Relaxed surfaces of LiGeTe2 (P-1)

Miller indices refer to the conventional cell with roughly a = 7.3 Å, b = 9.2 Å, c = 11.4 Å, alpha = 75.8°, beta = 77.1°, gamma = 70.8°. A slab's termination, or an adsorbate's site, needn't be the most stable one. Unless it was free, the lattice is the bulk crystal's, which may come from another functional.

A (012) slab (18 Ge, 18 Li and 36 Te atoms), relaxed in r2SCAN with the first 44 atoms held:
72
Lattice="7.3709 0 0 3.6026 18.7832 0 0 0 32.7908" pbc="T T F"
Ge 7.676 14.085 11.611
Te 4.601 5.163 12.212
Te 10.088 14.5 12.239
Li 8.891 17.284 12.688
Te 0.844 3.051 13.034
Li 3.878 8.053 12.959
Ge 7.623 10.575 13.206
Te 6.176 12.756 13.309
Te 4.452 1.184 13.774
Ge 6.554 4.948 13.804
Ge 7.933 6.967 13.905
Te 2.665 10.731 13.935
Te 4.543 17.941 14.399
Ge 6.865 1.339 14.503
Te 6.273 8.864 14.675
Li 3.239 3.861 14.75
Li 9.199 13.414 15.021
Te 2.516 6.751 15.497
Te 8.003 16.197 15.469
Ge 10.414 16.613 16.098
Te 5.832 4.605 16.335
Li 3.307 0.1 16.395
Li 8.793 9.492 16.395
Te 4.384 14.378 16.455
Ge 7.173 2.371 16.693
Te 2.213 2.786 17.321
Te 7.7 12.232 17.294
Li 8.387 5.569 17.77
Li 6.977 15.122 18.041
Te 3.943 10.119 18.116
Ge 10.722 17.644 18.288
Te 5.672 1.042 18.391
Te 7.551 8.253 18.856
Ge 9.653 12.016 18.886
Ge 3.662 14.035 18.987
Te 5.764 17.799 19.017
Te 4.04 6.227 19.481
Ge 2.593 8.408 19.585
Li 6.338 10.93 19.832
Te 9.372 15.933 19.757
Li 1.325 1.699 20.103
Te 7.499 4.483 20.551
Te 5.615 13.82 20.579
Ge 2.54 4.898 21.18
Te 8.404 14.902 7.817
Te 4.431 17.482 7.959
Te 4.929 13.221 8.758
Ge 5.982 15.733 8.756
Te 8.942 10.896 9.269
Ge 7.471 13.038 9.371
Li 3.05 15.662 9.603
Te 4.954 9.294 10.316
Li 5.991 6.831 10.569
Ge 7.393 9.619 10.965
Te 8.66 7.305 11.345
Te 6.402 16.32 11.34
Li 3.804 11.915 11.362
Li 5.62 2.685 11.831
Li 4.596 16.298 20.96
Li 6.412 7.069 21.429
Te 8.927 11.678 21.446
Te 3.814 2.663 21.45
Ge 2.823 9.364 21.826
Li 4.225 12.152 22.221
Te 5.262 9.689 22.475
Li 7.166 3.321 23.187
Ge 2.745 5.945 23.42
Te 8.645 8.087 23.522
Ge 4.234 3.25 24.035
Te 5.287 5.762 24.032
Te 5.785 1.501 24.832
Te 1.811 4.081 24.974
